Relaxed point defects in Ag2SnHgSe2Te2 (C2)

Each is one defect in a periodic cell, named by the atoms that it adds and removes. Nearby atoms may have rearranged, and its site needn't be the most stable one. Unless it was free, the lattice is the bulk crystal's, which may come from another functional.

Hg in place of one Te atom (Ag12Hg7Se12Sn6Te11, charge +2), relaxed in r2SCAN+rVV10:
48
Lattice="-4.5341 6.1384 8.9968 -4.5341 -6.1384 8.9968 8.7545 0 8.8387" pbc="T T T"
Sn -0.026 -0.048 4.452
Se -2.196 1.349 4.453
Hg -2.337 -3.098 6.579
Te 0.027 -1.651 6.715
Ag -2.269 2.645 6.713
Se -2.161 -4.732 8.822
Ag -0.119 -0.003 8.945
Sn 4.309 -0.042 8.889
Se 2.154 1.39 8.858
Ag -4.48 -6.015 8.951
Sn -4.54 -0.12 9.022
Se -2.393 1.367 9.013
Ag -2.417 -3.514 11.088
Hg 2.131 -3.037 11.075
Te -0.285 -1.697 11.121
Te -4.561 4.547 11.126
Te 4.497 -1.611 11.168
Ag 2.235 2.471 11.215
Te -4.524 -1.737 11.275
Hg -2.537 2.7 11.344
Hg -0.017 4.387 11.452
Se 2.134 -4.792 13.208
Se -2.414 -4.741 13.411
Sn -0.133 -0.162 13.409
Ag 4.192 0.049 13.387
Ag -4.624 -0.057 13.461
Se -2.297 1.274 13.528
Se 1.901 1.421 13.499
Ag -0.116 -5.96 13.643
Ag 1.998 -3.585 15.505
Hg -2.393 -3.123 15.645
Te 4.054 -1.674 15.565
Te -0.316 4.441 15.62
Te 4.414 4.486 15.632
Te -0.021 -1.7 15.695
Te -4.722 -1.647 15.73
Ag -2.44 2.697 15.707
Hg 2.076 3.033 15.767
Se 1.928 -4.766 17.842
Ag -0.199 0.034 17.845
Se -2.447 1.39 17.936
Se 2.093 1.357 17.864
Sn -4.587 -0.045 17.994
Te -0.467 -1.63 20.039
Hg 1.835 -3.209 20.08
Ag 2.073 2.733 20.082
Sn -0.263 -0.11 22.335
Se 1.88 1.342 22.305

Hg in place of one Te atom (Ag12Hg7Se12Sn6Te11, charge -2), relaxed in r2SCAN+rVV10:
48
Lattice="-4.5341 6.1384 8.9968 -4.5341 -6.1384 8.9968 8.7545 0 8.8387" pbc="T T T"
Se -2.146 1.29 4.348
Sn 0.006 -0.17 4.372
Ag -2.23 2.65 6.612
Hg -2.333 -3.215 6.825
Te -0.006 -1.627 6.761
Sn 4.383 -0.076 8.944
Ag -0.384 0.104 8.92
Se -2.705 1.483 8.921
Se -2.357 -4.797 8.963
Se 2.222 1.335 8.967
Ag -4.542 5.925 9.183
Hg -0.376 2.789 10.128
Hg 2.061 -3.058 10.732
Te -0.293 -1.625 11.139
Ag -2.496 -3.387 11.161
Te 4.479 -1.729 11.171
Te -4.529 -1.485 11.303
Te -4.025 4.218 11.316
Ag 2.298 2.509 11.367
Hg 0.464 4.544 12.323
Se -2.107 1.689 13.006
Se 2.203 -4.632 13.138
Sn -0.254 -0.024 13.427
Se -2.497 -4.676 13.492
Ag 4.384 -0.137 13.451
Ag -4.314 0.339 13.541
Se 2.031 1.202 13.582
Ag -0.08 -5.623 14.07
Ag -2.7 2.409 15.402
Ag 1.794 -3.613 15.519
Te 3.995 -1.802 15.605
Te -4.842 -1.422 15.616
Hg 1.924 3.034 15.622
Te 4.335 4.45 15.593
Te -0.211 -1.706 15.664
Te -0.48 4.438 15.734
Hg -2.682 -3.121 15.781
Sn 4.037 -0.058 17.749
Ag -0.345 0.056 17.821
Se -2.658 1.328 17.769
Se 2.027 -4.818 17.855
Se 1.924 1.428 17.872
Sn -4.801 -0.278 18.322
Hg 1.99 -3.147 20.034
Te -0.385 -1.61 20.074
Ag 2.302 2.911 20.067
Se 1.892 1.436 22.32
Sn -0.249 -0.008 22.372

Hg in place of one Te atom (Ag12Hg7Se12Sn6Te11, charge +1, atomic moments summing to 0.7 μB), relaxed in r2SCAN+rVV10:
48
Lattice="-4.5341 6.1384 8.9968 -4.5341 -6.1384 8.9968 8.7545 0 8.8387" pbc="T T T"
Sn -0.018 -0.052 4.441
Se -2.179 1.357 4.436
Hg -2.334 -3.141 6.625
Te 0.014 -1.644 6.701
Ag -2.254 2.652 6.703
Se -2.167 -4.732 8.812
Se 2.154 1.402 8.841
Ag -4.478 -6.007 8.93
Ag -0.109 -0.015 8.948
Sn 4.302 -0.036 8.882
Sn -4.538 -0.107 9.008
Se -2.388 1.368 8.998
Hg 2.12 -3.054 10.964
Ag -2.441 -3.515 11.073
Te -0.29 -1.697 11.133
Te -4.533 4.546 11.116
Te 4.476 -1.61 11.156
Ag 2.241 2.424 11.22
Te -4.511 -1.697 11.28
Hg -2.491 2.696 11.338
Hg 0.001 4.225 11.619
Se 2.147 -4.749 13.185
Se -2.412 -4.736 13.401
Sn -0.126 -0.158 13.416
Ag 4.215 0.046 13.375
Ag -4.672 -0.07 13.515
Se -2.317 1.231 13.512
Se 1.92 1.401 13.53
Ag -0.092 -5.93 13.631
Ag 2.008 -3.577 15.507
Hg -2.446 -3.088 15.614
Te 4.073 -1.663 15.554
Ag -2.449 2.71 15.643
Te -0.318 4.474 15.608
Te 4.413 4.487 15.612
Te -0.032 -1.713 15.695
Te -4.745 -1.615 15.799
Hg 2.06 3.052 15.778
Se 1.927 -4.765 17.844
Ag -0.208 0.032 17.845
Se -2.441 1.405 17.878
Se 2.092 1.361 17.869
Sn -4.587 -0.086 18.175
Te -0.475 -1.648 20.036
Hg 1.865 -3.183 20.073
Ag 2.076 2.767 20.08
Sn -0.279 -0.099 22.323
Se 1.855 1.36 22.288

Hg in place of one Ag atom (Ag11Hg7Se12Sn6Te12, charge +1), relaxed in r2SCAN+rVV10:
48
Lattice="-4.5341 6.1384 8.9968 -4.5341 -6.1384 8.9968 8.7545 0 8.8387" pbc="T T T"
Se -2.174 1.383 4.45
Sn -0.058 -0.07 4.497
Te 0.072 -1.681 6.739
Ag -2.29 2.628 6.739
Hg -2.302 -3.094 6.811
Se -2.234 -4.788 8.92
Sn 4.342 -0.06 8.85
Ag -0.095 0.012 8.93
Se 2.205 1.372 8.876
Sn -4.509 -0.095 9.024
Se -2.387 1.362 9.007
Hg 1.986 -3.228 11.146
Te -0.277 -1.645 11.132
Ag -2.341 -3.529 11.202
Te 4.312 -1.626 11.17
Ag 2.059 2.63 11.156
Hg -2.298 2.92 11.229
Te -4.598 4.517 11.165
Te 0.003 4.468 11.214
Te -4.408 -1.692 11.273
Ag -0.161 -6.12 13.408
Se 2.15 -4.771 13.354
Sn -0.137 -0.092 13.416
Ag 4.304 0.036 13.41
Se -2.273 1.352 13.413
Se 1.998 1.362 13.434
Se -2.451 -4.777 13.486
Ag -4.56 -0.013 13.466
Ag 2.019 -3.519 15.631
Te 4.096 -1.656 15.574
Hg 2.017 3.052 15.568
Te -0.34 4.478 15.602
Te 4.403 4.462 15.603
Hg -2.401 -3.146 15.687
Te -4.742 -1.667 15.666
Te -0.041 -1.683 15.679
Ag -2.414 2.616 15.678
Ag 4.195 -6.108 17.764
Se 2.09 1.375 17.8
Se 1.936 -4.761 17.918
Sn -4.635 -0.098 17.935
Ag -0.218 -0.005 17.871
Se -2.494 1.348 17.944
Hg 1.971 -3.121 20.114
Te -0.377 -1.666 20.066
Hg 1.949 2.729 20.095
Sn -0.266 -0.089 22.326
Se 1.904 1.364 22.385

Hg in place of one Sn atom (Ag12Hg7Se12Sn5Te12, charge -2), loosely relaxed in r2SCAN+rVV10:
48
Lattice="-4.5341 6.1384 8.9968 -4.5341 -6.1384 8.9968 8.7545 0 8.8387" pbc="T T T"
Sn -0.06 -0.098 4.491
Se -2.21 1.322 4.506
Hg -2.401 -3.104 6.668
Te 0.037 -1.715 6.74
Ag -2.231 2.709 6.74
Se -2.241 -4.753 8.898
Sn 4.359 -0.062 8.867
Ag -0.061 0.019 8.927
Se -2.285 1.357 8.932
Se 2.224 1.383 8.891
Hg -4.523 -0.144 8.985
Hg -2.342 2.928 10.986
Te -0.274 -1.661 11.14
Ag -2.363 -3.553 11.208
Hg 2.081 -3.123 11.165
Te 4.409 -1.601 11.163
Ag 2.066 2.659 11.182
Te -4.68 4.463 11.219
Te -0.014 4.491 11.217
Te -4.368 -1.703 11.305
Se 2.165 -4.793 13.303
Ag -0.151 -6.099 13.402
Sn -0.163 -0.064 13.411
Ag -4.511 0.045 13.399
Ag 4.185 0.021 13.399
Se -2.239 1.448 13.357
Se -2.456 -4.791 13.519
Se 1.934 1.423 13.477
Te 4.05 -1.701 15.508
Ag 2.023 -3.553 15.611
Te -4.702 -1.571 15.635
Te 4.354 4.435 15.604
Te -0.292 4.511 15.594
Hg -2.418 -3.142 15.704
Te -0.046 -1.686 15.664
Ag -2.379 2.648 15.675
Hg 1.989 2.911 15.873
Ag 4.214 6.128 17.826
Se 1.936 -4.747 17.926
Sn -4.663 -0.07 17.946
Ag -0.271 0.013 17.877
Se 1.991 1.325 17.91
Se -2.528 1.381 17.959
Te -0.336 -1.7 20.079
Ag 1.905 2.675 20.102
Hg 2.079 -3.11 20.219
Sn -0.24 -0.109 22.342
Se 1.903 1.325 22.349

Sn in place of one Se atom (Ag12Hg6Se11Sn7Te12, charge -2), relaxed in r2SCAN+rVV10:
48
Lattice="-4.5341 6.1384 8.9968 -4.5341 -6.1384 8.9968 8.7545 0 8.8387" pbc="T T T"
Sn 0.054 -0.116 4.46
Se -2.094 1.358 4.456
Te -0.2 -1.792 6.62
Ag -2.237 2.645 6.744
Hg -2.388 -3.729 6.936
Ag -0.163 -0.124 8.801
Sn 4.217 -0.077 8.845
Ag 8.477 -0.046 8.768
Sn -4.485 -0.079 8.923
Se 2.051 1.317 8.954
Se -2.364 1.384 9.02
Sn -2.562 -4.714 9.401
Hg 1.999 -3.22 10.993
Te -0.386 -1.797 11.006
Te 4.35 -1.666 11.114
Te 0.106 4.414 11.146
Te -4.658 4.461 11.14
Ag 2.178 2.609 11.22
Te -4.533 -1.504 11.305
Hg -2.277 3.016 11.265
Ag -2.522 -3.341 11.66
Sn -0.08 -0.036 13.239
Se 2.179 -4.705 13.32
Ag 4.371 0.023 13.302
Se -2.285 1.409 13.418
Se 2.141 1.384 13.481
Ag -4.59 0.128 13.576
Se -2.318 -4.832 13.713
Te -0.029 -1.675 15.542
Te 4.28 -1.621 15.501
Ag 2.156 -3.376 15.617
Hg 2.067 3.002 15.602
Te -0.289 4.483 15.567
Te 4.429 4.498 15.574
Te -4.697 -1.63 15.694
Ag -2.493 2.777 15.697
Hg -2.376 -3.109 15.841
Ag -0.073 -0.042 17.763
Se 2.149 1.396 17.786
Se 1.799 -4.729 17.866
Se -2.367 1.279 17.864
Sn -4.694 0.046 17.96
Te -0.337 -1.64 20.012
Ag 1.934 2.733 19.999
Hg 1.984 -3.183 20.145
Se 1.843 1.408 22.236
Sn -0.262 -0.063 22.284
Ag -4.575 -0.03 22.313

Sn in place of one Te atom (Ag12Hg6Se12Sn7Te11, charge -2), relaxed in r2SCAN+rVV10:
48
Lattice="-4.5341 6.1384 8.9968 -4.5341 -6.1384 8.9968 8.7545 0 8.8387" pbc="T T T"
Sn -0.091 -0.106 4.444
Se -2.189 1.401 4.446
Te 0.024 -1.667 6.738
Ag -2.254 2.637 6.763
Hg -2.311 -3.211 6.855
Se -2.182 -4.876 8.932
Sn 4.317 -0.11 8.891
Ag -0.203 0.057 8.923
Se 2.164 1.351 8.862
Se -2.479 1.411 9.031
Ag -4.502 6.102 9.031
Hg 2.04 -3.157 10.969
Te -0.292 -1.655 11.134
Ag 2.091 2.525 11.134
Hg -2.031 3.331 11.09
Ag -2.363 -3.547 11.152
Te 4.385 -1.683 11.194
Te -4.387 -1.641 11.244
Te -4.708 4.404 11.223
Sn 0.324 4.469 11.556
Se 2.208 -4.66 13.304
Se -2.303 1.366 13.292
Ag -0.152 -5.974 13.44
Sn -0.223 -0.096 13.429
Ag 4.307 0.018 13.388
Se -2.505 -4.758 13.477
Ag -4.588 0.026 13.465
Se 1.966 1.291 13.455
Ag -2.417 2.657 15.53
Te 4.101 -1.697 15.554
Hg 1.979 2.977 15.622
Te 4.359 4.442 15.605
Te -0.321 4.52 15.565
Ag 1.991 -3.546 15.661
Hg -2.534 -3.124 15.686
Te -0.101 -1.73 15.674
Te -4.792 -1.567 15.702
Sn 4.206 -0.08 17.797
Se 2.042 1.332 17.803
Se -2.505 1.407 17.82
Se 1.963 -4.812 17.921
Ag -0.293 -0.017 17.874
Sn -4.547 -0.247 18.185
Hg 2.022 -3.126 20.068
Te -0.352 -1.691 20.097
Ag 1.919 2.627 20.081
Sn -0.27 -0.064 22.354
Se 1.866 1.37 22.383

Sn in place of one Te atom (Ag12Hg6Se12Sn7Te11, charge -1, atomic moments summing to 0.6 μB), relaxed in r2SCAN+rVV10:
48
Lattice="-4.5341 6.1384 8.9968 -4.5341 -6.1384 8.9968 8.7545 0 8.8387" pbc="T T T"
Sn -0.067 -0.122 4.427
Se -2.179 1.369 4.434
Te 0.02 -1.66 6.737
Ag -2.265 2.655 6.718
Hg -2.305 -3.212 6.819
Se -2.224 -4.856 8.925
Sn 4.287 -0.079 8.899
Ag -0.236 0.036 8.93
Se 2.135 1.359 8.87
Se -2.493 1.412 8.99
Ag -4.543 6.081 9.054
Hg 2.038 -3.115 10.934
Ag -2.411 -3.517 11.147
Te -0.308 -1.66 11.137
Hg -1.969 3.264 11.056
Te 4.404 -1.668 11.156
Ag 2.224 2.477 11.207
Te -4.64 4.368 11.223
Te -4.44 -1.637 11.266
Sn 0.36 4.463 11.576
Se 2.218 -4.633 13.273
Se -2.318 1.371 13.274
Se -2.455 -4.794 13.446
Sn -0.239 -0.096 13.426
Ag 4.294 -0.006 13.379
Ag -4.585 0.025 13.515
Se 1.952 1.295 13.503
Ag -0.052 -5.95 13.558
Ag -2.469 2.629 15.514
Ag 1.993 -3.535 15.639
Hg -2.504 -3.142 15.644
Te 4.105 -1.699 15.558
Te -0.355 4.5 15.613
Te 4.362 4.457 15.611
Te -0.096 -1.723 15.674
Te -4.772 -1.59 15.743
Hg 1.989 3.008 15.659
Sn 4.191 -0.082 17.804
Ag -0.29 0.015 17.838
Se 2.038 1.345 17.813
Se -2.516 1.415 17.814
Se 1.921 -4.81 17.901
Sn -4.589 -0.181 18.188
Hg 1.999 -3.159 20.079
Te -0.349 -1.656 20.063
Ag 1.942 2.635 20.092
Sn -0.281 -0.074 22.349
Se 1.86 1.356 22.372

Sn in place of one Ag atom (Ag11Hg6Se12Sn7Te12, charge +3), loosely relaxed in r2SCAN+rVV10:
48
Lattice="-4.5341 6.1384 8.9968 -4.5341 -6.1384 8.9968 8.7545 0 8.8387" pbc="T T T"
Se -2.208 1.372 4.403
Sn -0.085 -0.029 4.548
Ag 4.336 0.024 4.456
Te 0.142 -1.703 6.746
Ag -2.28 2.61 6.685
Hg -2.274 -2.905 7.157
Sn 4.357 -0.01 8.802
Ag -0.036 0.042 8.887
Se -2.37 1.336 8.943
Se 2.23 1.423 8.884
Se -2.294 -4.862 8.956
Sn -4.499 -0.099 9.075
Te 4.198 -1.702 11.122
Te -0.226 -1.601 11.104
Ag -2.259 -3.506 11.185
Hg 1.786 -3.48 11.163
Ag 1.985 2.637 11.18
Hg -2.156 2.683 11.229
Te -4.503 4.439 11.202
Te -0.053 4.484 11.246
Te -4.38 -1.718 11.299
Se 2.13 -4.786 13.438
Ag 4.353 -0.053 13.376
Ag -4.673 0.025 13.415
Se -2.269 1.255 13.444
Se 2.06 1.318 13.427
Se -2.471 -4.757 13.465
Sn -0.089 -0.13 13.45
Hg 2.024 3.257 15.284
Te 4.462 4.494 15.539
Te -4.766 -1.66 15.612
Te 4.076 -1.634 15.608
Te -0.4 4.452 15.612
Ag 2.019 -3.501 15.704
Hg -2.403 -3.102 15.66
Te -0.027 -1.669 15.734
Ag -2.413 2.525 15.683
Ag 4.132 6.075 17.769
Sn -4.67 -0.153 17.912
Ag -0.102 0.061 17.91
Se -2.502 1.259 17.935
Se 2.115 1.543 17.861
Se 1.964 -4.772 17.966
Te -0.424 -1.674 20.026
Hg 1.957 -3.051 20.114
Sn 1.96 2.888 20.077
Sn -0.281 -0.08 22.254
Se 1.889 1.519 22.279

Sn in place of one Ag atom (Ag11Hg6Se12Sn7Te12, charge +1), relaxed in r2SCAN+rVV10:
48
Lattice="-4.5341 6.1384 8.9968 -4.5341 -6.1384 8.9968 8.7545 0 8.8387" pbc="T T T"
Sn -0.062 -0.052 4.453
Se -2.237 1.334 4.557
Hg -2.317 -3.138 6.597
Te 0.078 -1.753 6.625
Ag -2.275 2.721 6.796
Ag -0.3 -0.133 8.835
Se -1.798 -4.651 8.889
Sn 4.037 -0.142 8.902
Se 1.934 1.32 8.863
Se -2.446 1.355 9.004
Te -4.697 4.599 11.047
Te -0.236 -1.676 11.13
Ag 2.046 2.555 11.143
Ag -2.292 -3.566 11.221
Hg 2.092 -3.172 11.174
Te -4.375 -1.753 11.237
Te 4.415 -1.67 11.172
Hg -2.347 3.02 11.155
Te 0.03 4.458 11.211
Ag -0.155 -6.092 13.361
Se 2.147 -4.751 13.391
Sn -0.142 -0.077 13.392
Ag -4.507 -0.002 13.393
Ag 4.188 -0.006 13.381
Se -2.261 1.403 13.358
Se -2.457 -4.779 13.494
Se 1.971 1.411 13.485
Te -0.02 -1.739 15.613
Te 4.078 -1.723 15.556
Te -4.699 -1.628 15.63
Te -0.331 4.517 15.569
Ag 2.049 -3.624 15.745
Hg -2.394 -3.159 15.723
Ag -2.338 2.595 15.691
Hg 1.956 2.974 15.75
Te 4.351 4.546 15.716
Sn 4.222 -5.538 17.764
Sn 4.217 -0.133 17.825
Ag -0.103 -0.165 17.874
Sn -4.36 -0.127 17.922
Se 2.098 1.318 17.852
Se 1.508 -4.703 18.038
Se -2.258 1.35 17.966
Te -0.401 -1.719 20.143
Ag 1.975 2.667 20.074
Hg 1.983 -3.088 20.334
Sn -0.273 -0.062 22.339
Se 1.916 1.311 22.316

Sn in place of one Ag atom (Ag11Hg6Se12Sn7Te12, charge +2, atomic moments summing to 0.7 μB), loosely relaxed in r2SCAN+rVV10:
48
Lattice="-4.5341 6.1384 8.9968 -4.5341 -6.1384 8.9968 8.7545 0 8.8387" pbc="T T T"
Ag 4.331 0.008 4.417
Se -2.181 1.405 4.432
Sn -0.062 -0.023 4.554
Ag -2.271 2.647 6.719
Te 0.143 -1.69 6.754
Hg -2.233 -3.016 7.097
Sn 4.348 -0.03 8.807
Se 2.223 1.407 8.849
Ag -0.057 0.037 8.915
Se -2.272 -4.854 9.012
Sn -4.492 -0.106 8.985
Se -2.371 1.352 8.97
Te -0.236 -1.64 11.103
Te 4.282 -1.649 11.133
Ag 2.043 2.642 11.132
Ag -2.324 -3.463 11.227
Hg 1.925 -3.36 11.171
Hg -2.26 2.799 11.241
Te -0.024 4.449 11.235
Te -4.546 4.53 11.202
Te -4.418 -1.654 11.275
Se 2.109 -4.789 13.414
Sn -0.129 -0.119 13.41
Ag -4.74 0.042 13.432
Ag 4.378 -0.021 13.405
Se -2.305 1.271 13.418
Se 2.043 1.292 13.358
Se -2.452 -4.746 13.488
Hg 1.986 3.114 15.309
Te 4.136 -1.69 15.565
Te -4.742 -1.642 15.641
Te 4.39 4.437 15.599
Te -0.383 4.457 15.597
Ag 2.023 -3.49 15.671
Hg -2.387 -3.093 15.667
Te -0.023 -1.655 15.704
Ag -2.405 2.526 15.673
Se 2.137 1.441 17.64
Ag 4.132 6.125 17.748
Se 1.939 -4.748 17.942
Sn -4.643 -0.132 17.945
Ag -0.112 0.044 17.902
Se -2.486 1.295 17.951
Hg 1.957 -3.068 20.109
Te -0.4 -1.633 20.066
Sn 1.987 2.702 20.076
Sn -0.303 -0.095 22.35
Se 1.809 1.47 22.519

Sn in place of one Hg atom (Ag12Hg5Se12Sn7Te12, charge +2), relaxed in r2SCAN+rVV10:
48
Lattice="-4.5341 6.1384 8.9968 -4.5341 -6.1384 8.9968 8.7545 0 8.8387" pbc="T T T"
Sn 0.061 -0.123 4.419
Se -2.16 1.385 4.403
Hg -2.272 -3.156 6.748
Te 0.066 -1.658 6.718
Ag -2.332 2.683 6.732
Se -2.191 -4.754 8.922
Sn 4.23 -0.114 8.939
Ag -0.115 0.01 8.918
Se 2.167 1.391 8.877
Ag -4.471 -6.105 9.023
Se -2.397 1.359 8.99
Te -0.287 -1.637 11.126
Ag -2.328 -3.528 11.212
Hg 2.028 -3.156 11.192
Te -4.441 -1.714 11.23
Te 4.416 -1.7 11.184
Ag 2.079 2.624 11.155
Hg -2.305 2.984 11.198
Te -4.675 4.448 11.159
Te 0.038 4.477 11.22
Ag 4.211 0.054 13.297
Ag -0.147 -6.123 13.409
Se 2.154 -4.769 13.386
Sn -0.163 -0.078 13.411
Se -2.303 1.361 13.388
Se 1.954 1.399 13.446
Se -2.411 -4.748 13.492
Ag -4.578 -0.013 13.469
Te 4.169 -1.627 15.5
Hg 1.976 2.995 15.644
Te -0.329 4.519 15.627
Ag 2.084 -3.45 15.65
Hg -2.395 -3.118 15.698
Te -4.741 -1.67 15.672
Te -0.034 -1.683 15.674
Ag -2.407 2.624 15.674
Te 4.337 4.475 15.662
Sn 4.201 -0.039 17.754
Se 2.069 1.375 17.827
Sn -4.609 -0.085 17.94
Ag -0.226 0.004 17.86
Se 1.943 -4.751 17.969
Se -2.477 1.375 17.97
Sn 1.982 -3.251 20.107
Te -0.329 -1.677 20.09
Ag 1.961 2.635 20.103
Sn -0.234 -0.039 22.427
Se 1.91 1.363 22.37

Ag in place of one Hg atom (Ag33Hg15Se32Sn16Te32, charge -1), relaxed in r2SCAN+rVV10:
128
Lattice="-8.7545 -12.2769 -8.8387 8.7545 -12.2769 8.8387 -8.9636 -12.2769 9.0495" pbc="T T T"
Te -8.903 -13.899 -6.626
Ag -6.654 -9.561 -6.63
Se -6.513 -17.034 -4.419
Ag -4.383 -12.285 -4.427
Se -6.679 -10.913 -4.382
Sn -4.379 -6.204 -4.423
Se -11.106 -17.03 -4.314
Sn -8.843 -12.334 -4.336
Te -8.927 -20.066 -2.16
Ag -6.589 -15.752 -2.15
Hg -2.174 -15.486 -2.168
Te -4.495 -13.927 -2.21
Ag -2.199 -9.603 -2.215
Hg -6.644 -9.323 -2.203
Te -4.309 -7.791 -2.155
Hg -2.193 -3.164 -2.215
Te -13.155 -20.077 -2.051
Te -4.275 -20.059 -2.143
Hg -11.043 -15.441 -2.098
Te -8.7 -13.953 -2.091
Se -2.323 -23.133 0.049
Se -2.118 -17.062 0.006
Ag 0.007 -12.3 0.008
Se -6.561 -10.881 0.043
Sn -0.008 -6.206 -0.005
Ag -4.428 -6.145 0.049
Se -2.135 -4.75 -0.001
Se -6.562 -23.19 0.066
Sn -8.863 -18.482 0.109
Ag -4.428 -18.45 0.098
Sn 0.025 -18.514 0.053
Se -11 -17.039 0.106
Se -6.725 -17.041 0.109
Ag -8.854 -12.285 0.091
Sn -4.437 -12.342 0.057
Se -2.296 -10.9 0.051
Se -15.443 -23.173 0.175
Se -11.158 -23.163 0.16
Ag -13.291 -18.439 0.164
Te -0.14 -13.943 2.213
Hg 2.168 -3.161 2.224
Te -8.997 -26.208 2.314
Te -4.334 -26.178 2.309
Ag -6.583 -21.84 2.315
Ag -2.243 -21.729 2.262
Te -4.448 -20.112 2.263
Te -0.037 -20.115 2.257
Ag -2.24 -15.779 2.261
Hg -6.672 -15.484 2.333
Te -8.991 -13.927 2.307
Te -4.341 -13.944 2.312
Ag -6.677 -9.606 2.315
Hg -2.239 -9.324 2.262
Te -4.568 -7.791 2.259
Te 0.084 -7.79 2.264
Ag -2.237 -3.452 2.263
Te -13.203 -26.211 2.417
Hg -11.1 -21.556 2.368
Te -13.454 -20.076 2.373
Te -8.748 -20.079 2.364
Ag -11.099 -15.739 2.366
Ag -0.05 -18.451 4.422
Se 2.239 -17.041 4.41
Ag 4.376 -12.287 4.429
Sn 4.372 -6.21 4.425
Se -6.612 -29.308 4.51
Ag -4.425 -24.538 4.532
Se -2.167 -23.136 4.472
Sn -4.507 -18.514 4.469
Se -2.363 -17.064 4.516
Se -6.625 -17.032 4.54
Ag -4.483 -12.298 4.514
Sn -0.045 -12.344 4.469
Se -2.183 -10.899 4.471
Se 2.08 -10.881 4.478
Sn -4.481 -6.207 4.528
Ag -0.053 -6.146 4.472
Ag -8.913 -30.695 4.592
Se -11.216 -29.307 4.635
Sn -8.909 -24.609 4.575
Se -11.047 -23.164 4.57
Se -6.761 -23.174 4.56
Ag -8.902 -18.434 4.568
Se -11.203 -17.039 4.627
Sn -8.907 -12.348 4.576
Se -6.777 -10.894 4.582
Te 4.216 -13.951 6.614
Te -4.623 -26.203 6.727
Ag -2.311 -21.89 6.733
Te -0.212 -20.058 6.666
Ag 2.113 -15.759 6.672
Hg -2.303 -15.487 6.694
Te -4.619 -13.924 6.734
Te 0.016 -13.931 6.734
Ag -2.279 -9.599 6.734
Hg 2.164 -9.325 6.728
Te -9.053 -32.328 6.797
Ag -6.725 -28.024 6.775
Te -8.825 -26.203 6.838
Hg -6.696 -21.594 6.763
Te -9.047 -20.076 6.785
Te -4.395 -20.048 6.777
Ag -6.715 -15.746 6.796
Te -8.825 -13.927 6.847
Hg -6.747 -9.319 6.812
Ag 8.689 -12.259 8.826
Sn -0.106 -18.487 8.937
Se -2.234 -17.028 8.939
Se 2.027 -17.035 8.943
Ag -0.103 -12.284 8.942
Sn 4.355 -12.334 8.86
Se -6.818 -29.313 9.03
Sn -4.541 -24.625 8.998
Se -6.669 -23.169 8.989
Se -2.403 -23.179 8.996
Ag -4.535 -18.416 8.983
Sn -4.542 -12.33 8.997
Se -6.839 -17.031 9.062
Hg 2.107 -15.439 11.142
Hg -6.77 -27.761 11.238
Hg -2.343 -21.604 11.205
Te -4.669 -20.061 11.196
Te -0.023 -20.059 11.217
Ag -2.342 -15.751 11.207
Te -4.455 -26.205 11.267
Ag -6.768 -21.882 11.254
Se -2.289 -23.178 13.412
Ag -2.383 -21.888 15.673
